Relaxed surfaces of Ba2NbO4 (I4/mmm)

Miller indices refer to the conventional cell with roughly a = 4.1 Å, c = 13.3 Å. A slab's termination, or an adsorbate's site, needn't be the most stable one. Unless it was free, the lattice is the bulk crystal's, which may come from another functional.

A (101) slab (12 Ba, 6 Nb and 24 O atoms), relaxed in r2SCAN:
42
Lattice="4.0944 0 0 0 14.0594 0 0 0 27.5509" pbc="T T F"
O 0 0.832 8.102
Ba 2.047 2.319 8.481
Ba 0 9.442 8.612
O 2.047 4.972 9.403
O 0 12.071 9.519
Nb 2.047 6.818 9.788
O 0 6.996 9.822
Nb 0 13.973 9.752
O 2.047 0.012 9.881
O 2.047 9.005 10.271
O 0 1.918 10.581
Ba 2.047 11.577 11.249
Ba 0 4.494 11.262
O 2.047 6.551 11.828
O 0 13.477 11.873
Ba 0 8.298 12.348
Ba 2.047 1.267 12.356
O 2.047 3.923 13.1
O 0 10.881 13.184
O 0 5.857 13.763
Nb 2.047 5.853 13.777
O 2.047 12.847 13.789
Nb 0 12.852 13.775
O 2.047 7.823 14.367
O 0 0.722 14.452
Ba 0 3.378 15.196
Ba 2.047 10.406 15.203
O 2.047 5.228 15.679
O 0 12.154 15.723
Ba 2.047 0.151 16.289
Ba 0 7.128 16.302
O 2.047 2.728 16.97
O 0 9.699 17.279
O 0 4.632 17.671
O 2.047 11.708 17.729
Nb 2.047 4.731 17.801
Nb 0 11.886 17.764
O 2.047 6.633 18.033
O 0 13.732 18.149
Ba 2.047 9.262 18.939
Ba 0 2.326 19.071
O 2.047 3.812 19.449

A (110) slab (16 Ba, 8 Nb and 32 O atoms), relaxed in r2SCAN:
56
Lattice="5.7904 0 0 0 13.45 0 0 0 27.3808" pbc="T T F"
O 1.469 0 8.059
O 4.321 0 8.059
Nb 0 0 9.139
Ba 2.895 1.908 9.109
Ba 2.895 11.542 9.109
Ba 0 4.735 9.317
Nb 2.895 6.725 9.255
Ba 0 8.715 9.317
O 2.895 4.751 9.378
O 2.895 8.699 9.378
O 0 1.996 9.537
O 0 11.454 9.537
O 1.409 6.725 10.775
O 4.381 6.725 10.775
O 1.488 0 10.867
O 4.303 0 10.867
Nb 2.895 0 12.219
Ba 0 1.939 12.196
O 0 4.701 12.174
Ba 2.895 4.768 12.2
Nb 0 6.725 12.199
O 0 8.749 12.174
Ba 2.895 8.682 12.2
Ba 0 11.511 12.196
O 2.895 2.021 12.33
O 2.895 11.428 12.33
O 1.45 0 13.714
O 4.341 0 13.714
O 1.45 6.725 13.667
O 4.341 6.725 13.667
O 2.895 4.703 15.051
O 2.895 8.746 15.051
Nb 0 0 15.182
O 0 2.024 15.207
Ba 2.895 1.957 15.181
Ba 0 4.786 15.185
Nb 2.895 6.725 15.162
Ba 0 8.664 15.185
O 0 11.426 15.207
Ba 2.895 11.493 15.181
O 1.488 6.725 16.514
O 4.303 6.725 16.514
O 1.409 0 16.606
O 4.381 0 16.606
O 0 4.729 17.844
O 0 8.721 17.844
O 2.895 1.974 18.003
O 2.895 11.476 18.003
Nb 2.895 0 18.126
Ba 0 1.99 18.064
Ba 0 11.46 18.064
Nb 0 6.725 18.242
Ba 2.895 4.817 18.273
Ba 2.895 8.633 18.273
O 1.47 6.725 19.322
O 4.321 6.725 19.322

A (101) slab (12 Ba, 6 Nb and 24 O atoms), relaxed in r2SCAN with the first 18 atoms held:
42
Lattice="4.0944 0 0 0 14.0594 0 0 0 26.977" pbc="T T F"
Ba 0 3.356 11.243
Ba 2.047 10.386 11.243
O 2.047 5.241 11.817
O 0 12.271 11.817
Ba 2.047 0.097 12.391
Ba 0 7.126 12.391
O 2.047 2.66 13.171
O 0 9.689 13.171
O 0 4.645 13.775
Nb 2.047 4.645 13.775
Nb 0 11.675 13.775
O 2.047 11.675 13.775
O 2.047 6.63 14.38
O 0 13.66 14.38
Ba 0 2.164 15.16
Ba 2.047 9.193 15.16
O 2.047 4.049 15.734
O 0 11.078 15.734
O 2.047 6.684 8.092
O 0 13.714 8.092
Ba 2.047 1.171 8.557
Ba 0 8.201 8.557
O 2.047 3.865 9.446
O 0 10.895 9.446
Nb 2.047 5.754 9.729
Nb 0 12.783 9.729
O 0 5.864 9.874
O 2.047 12.893 9.874
O 0 0.75 10.553
O 2.047 7.78 10.553
Ba 0 5.975 16.287
Ba 2.047 13.005 16.287
O 2.047 1.515 17.227
O 0 8.545 17.226
O 0 3.505 17.726
Nb 2.047 3.676 17.745
O 2.047 10.534 17.726
Nb 0 10.705 17.745
O 2.047 5.558 18.122
O 0 12.587 18.122
Ba 0 1.072 18.929
Ba 2.047 8.102 18.929

A (111) slab (16 Ba, 8 Nb and 32 O atoms, net moment 2.1 μB), relaxed in r2SCAN:
56
Lattice="5.7904 0 0 2.8952 13.7581 0 0 0 26.5797" pbc="T T F"
O 2.988 12.149 7.832
Ba 5.723 12.089 7.779
Nb 5.752 0.233 8.237
O 4.36 6.965 8.576
O 7.215 6.963 8.577
Ba 2.863 2.143 8.787
O 5.835 2.137 8.838
Ba 5.786 4.86 9.181
O 2.893 4.682 9.564
Nb 2.893 6.704 9.626
O 7.186 13.609 9.648
O 4.363 13.619 9.706
Ba 5.789 8.486 10.129
O 5.794 11.272 10.442
O 2.895 8.541 10.481
Ba 2.889 11.265 10.553
Nb 5.786 13.216 11.06
O 1.407 6.294 11.32
O 4.386 6.293 11.318
O 2.918 1.424 11.548
Ba 5.786 1.362 11.541
Ba 2.897 4.118 12.183
O 5.793 3.997 12.298
O 4.348 12.834 12.471
O 7.244 12.83 12.464
Nb 5.791 5.989 12.655
Ba 2.896 7.892 13.03
O 5.791 7.939 13.167
O 2.896 10.565 13.412
Ba 5.792 10.614 13.556
Nb 2.897 12.517 13.923
O 1.446 5.675 14.111
O 4.346 5.673 14.11
O 5.789 0.753 14.279
Ba 2.898 0.63 14.4
O 2.894 3.323 15.022
Ba 5.792 3.382 15.047
O 4.301 12.214 15.263
O 7.28 12.214 15.263
Nb 2.896 5.282 15.519
Ba 5.791 7.236 16.036
O 2.897 7.229 16.14
O 5.79 9.968 16.106
Ba 2.896 10.025 16.455
O 1.492 4.886 16.899
O 4.301 4.883 16.895
O 2.896 0.074 17.018
Nb 5.792 11.806 16.957
Ba 2.896 13.651 17.385
O 5.789 2.605 17.722
Ba 2.898 2.608 17.818
O 4.324 11.546 18.007
O 7.259 11.546 18.007
Nb 5.793 4.505 18.356
O 5.78 6.359 18.728
Ba 2.901 6.373 18.785

A (114) slab (20 Ba, 10 Nb and 40 O atoms), relaxed in r2SCAN:
70
Lattice="5.7904 0 0 0 17.7487 0 0 0 29.4781" pbc="T T F"
Ba 2.895 1.986 7.942
O 0 1.666 8.247
O 1.49 4.105 8.305
O 4.3 4.105 8.305
Nb 0 3.413 9.12
Ba 0 17.682 10.127
Ba 2.895 8.953 10.203
O 0 8.889 10.294
O 2.895 17.577 10.281
O 1.495 2.296 10.449
O 4.295 2.296 10.449
Ba 2.895 4.752 10.41
O 0 4.654 10.74
Nb 2.895 1.381 11.464
Nb 0 10.373 11.482
Ba 0 6.902 12.202
O 2.895 6.889 12.183
Ba 2.895 15.787 12.29
O 0 15.762 12.431
O 1.449 0.427 12.6
O 4.341 0.427 12.6
O 1.5 9.312 12.6
O 4.29 9.312 12.6
Ba 0 2.859 12.693
Ba 2.895 11.664 12.844
O 2.895 2.848 12.885
O 0 11.66 12.986
Nb 2.895 8.298 13.63
Nb 0 17.225 13.69
O 0 4.873 14.43
O 2.895 13.839 14.421
Ba 2.895 4.902 14.527
Ba 0 13.836 14.474
O 1.465 7.301 14.671
O 4.325 7.301 14.671
O 1.465 16.287 14.799
O 4.325 16.287 14.799
Ba 2.895 0.938 14.943
O 0 0.966 15.041
O 2.895 9.748 15.049
Ba 0 9.751 14.995
Nb 0 6.363 15.78
Nb 2.895 15.291 15.84
O 0 11.927 16.483
O 2.895 2.991 16.586
Ba 2.895 11.924 16.625
Ba 0 2.98 16.777
O 1.449 5.412 16.87
O 4.341 5.412 16.87
O 1.5 14.276 16.87
O 4.29 14.276 16.87
O 0 7.825 17.04
Ba 2.895 7.801 17.18
Ba 0 16.686 17.268
O 2.895 16.699 17.287
Nb 2.895 4.458 18.006
Nb 0 13.215 17.988
O 0 1.185 18.731
O 1.495 3.544 19.022
O 4.296 3.544 19.022
Ba 2.895 1.087 19.061
O 2.895 6.012 19.19
O 0 14.699 19.176
Ba 0 5.906 19.343
Ba 2.895 14.635 19.267
Nb 0 2.427 20.351
O 1.49 1.736 21.166
O 4.3 1.736 21.166
O 0 4.174 21.224
Ba 2.895 3.855 21.528

A (113) slab (20 Ba, 10 Nb and 40 O atoms), relaxed in r2SCAN:
70
Lattice="5.7904 0 0 2.8952 16.0107 0 0 0 28.9964" pbc="T T F"
O 2.895 14.511 8.09
Ba 5.79 14.478 8.062
Nb 5.79 0.201 8.976
Ba 2.895 6.056 9.045
O 1.489 8.181 9.261
O 4.302 8.181 9.261
O 5.79 5.75 9.375
Nb 5.79 7.529 10.12
Ba 2.895 1.716 10.162
O 5.79 1.738 10.231
Ba 2.895 13 10.34
O 5.79 12.95 10.302
O 4.377 15.354 10.275
O 7.204 15.354 10.275
Ba 2.895 8.924 11.339
Ba 5.79 4.168 11.427
O 1.509 6.503 11.543
O 4.281 6.503 11.543
Nb 5.79 14.528 11.476
O 2.895 3.976 11.592
O 5.79 8.88 11.647
Ba 5.79 0.157 12.512
O 2.895 0.236 12.577
Nb 2.895 5.693 12.68
Ba 5.79 11.25 12.741
O 2.895 11.293 12.656
O 4.347 13.727 12.663
O 7.234 13.727 12.663
Ba 5.79 7.304 13.728
O 1.443 4.863 13.904
O 4.348 4.863 13.904
O 2.895 7.306 13.895
Nb 2.895 12.9 13.895
O 5.79 2.344 14.049
Ba 2.895 2.473 14.033
O 2.895 14.603 14.947
Ba 5.79 14.474 14.963
Nb 5.79 4.047 15.1
O 5.79 9.641 15.1
O 4.338 12.084 15.091
O 7.243 12.084 15.091
Ba 2.895 9.643 15.267
O 1.451 3.22 16.333
O 4.339 3.22 16.333
Ba 2.895 5.697 16.254
O 5.79 5.654 16.339
Nb 5.79 11.254 16.315
O 2.895 0.7 16.418
Ba 5.79 0.779 16.483
O 2.895 8.067 17.348
O 5.79 12.972 17.403
Nb 2.895 2.419 17.519
O 4.405 10.444 17.452
O 7.176 10.444 17.452
Ba 2.895 12.779 17.568
Ba 5.79 8.023 17.656
O 1.482 1.593 18.72
O 4.309 1.593 18.72
Ba 5.79 3.947 18.655
O 2.895 3.997 18.693
O 2.895 15.209 18.765
Ba 5.79 15.231 18.833
Nb 2.895 9.418 18.875
O 2.895 11.197 19.62
O 4.384 8.766 19.734
O 7.197 8.766 19.734
Ba 5.79 10.891 19.95
Nb 5.79 0.735 20.019
O 5.79 2.436 20.905
Ba 2.895 2.469 20.933
